Relaxed structures from a DFT study of rutile TiO2 with 1 Mg for Ti and 1 O vacancy in 8 formula units; lowest arrangement found, (110) film clamped to the lattice of MoO2

They can include metastable forms, forms that only their symmetry keeps from distorting, and reference structures, such as a clean host or a free molecule. Many lattices were held, and may come from another functional. Learned potentials proposed many of the starting structures, and made any amorphous part.

A crystal, started in the rutile structure (1 Mg, 15 O and 7 Ti atoms), relaxed in PBEsol while clamped as a (110) film:
23
Lattice="4.8213 4.7959 -0.0048 4.7775 -4.7774 0 -4.8036 -0.0134 -5.5449" pbc="T T T"
Ti 0.279 -4.479 -5.537
O -1.483 -1.427 -5.53
Ti 0.013 0.142 -5.496
O 1.456 1.482 -5.519
Ti 2.338 2.571 -4.315
O 0.9 -0.897 -4.162
O 3.865 0.911 -4.217
O 0.908 3.884 -4.187
Mg 2.336 -2.392 -4.061
O -0.91 0.915 -4.123
Ti -0.099 -0.219 -2.768
Ti 4.591 -0.012 -2.755
O 1.39 1.458 -2.828
O 3.303 3.297 -2.751
O 3.332 -1.413 -2.693
O 1.386 -3.382 -2.637
Ti 2.143 2.376 -1.593
Ti 2.442 -2.557 -1.485
O 5.728 -0.931 -1.377
O 3.834 1.006 -1.368
O 3.844 -3.888 -1.334
O 0.861 -0.921 -1.317
O 1.601 1.555 -0.022

A crystal, started in the rutile structure (1 Mg, 15 O and 7 Ti atoms), relaxed in r2SCAN+rVV10 while clamped as a (110) film:
23
Lattice="4.7864 4.7639 -0.0084 4.7859 -4.7858 0 -4.7887 0.0084 -5.5576" pbc="T T T"
Ti 0.294 -4.472 -5.545
O -1.471 -1.42 -5.548
Ti -0.014 0.128 -5.505
O 1.444 1.468 -5.542
Ti 2.308 2.551 -4.325
O 0.908 -0.897 -4.173
O 3.846 0.886 -4.23
O 0.886 3.865 -4.202
Mg 2.346 -2.387 -4.072
O -0.912 0.921 -4.135
Ti -0.074 -0.209 -2.775
Ti 4.59 -0.015 -2.76
O 1.381 1.451 -2.83
O 3.284 3.28 -2.77
O 1.397 -3.378 -2.664
O 3.333 -1.426 -2.701
Ti 2.133 2.376 -1.59
Ti 2.452 -2.57 -1.49
O 5.723 -0.95 -1.382
O 3.817 0.991 -1.373
O 3.849 -3.9 -1.336
O 0.862 -0.924 -1.318
O 1.589 1.553 -0.019

A crystal, started in the rutile structure (1 Mg, 15 O and 7 Ti atoms), relaxed in LDA while clamped as a (110) film:
23
Lattice="4.7431 4.7152 -0.0072 4.7509 -4.7509 0 -4.7496 0.0153 -5.5128" pbc="T T T"
Ti 0.294 -4.44 -5.508
O -1.454 -1.4 -5.503
Ti -0.024 0.104 -5.47
O 1.423 1.446 -5.496
Ti 2.282 2.508 -4.287
O 3.808 0.886 -4.198
O 0.872 3.826 -4.165
O 0.903 -0.895 -4.141
O -0.909 0.91 -4.095
Mg 2.339 -2.37 -4.034
Ti -0.073 -0.193 -2.756
O 1.362 1.426 -2.815
O 3.314 -1.409 -2.666
Ti 4.574 0.007 -2.745
O 3.255 3.246 -2.746
O 1.377 -3.357 -2.634
Ti 2.118 2.347 -1.579
Ti 2.435 -2.528 -1.473
O 5.675 -0.955 -1.37
O 3.778 0.985 -1.359
O 3.819 -3.866 -1.324
O 0.867 -0.924 -1.308
O 1.579 1.531 -0.016
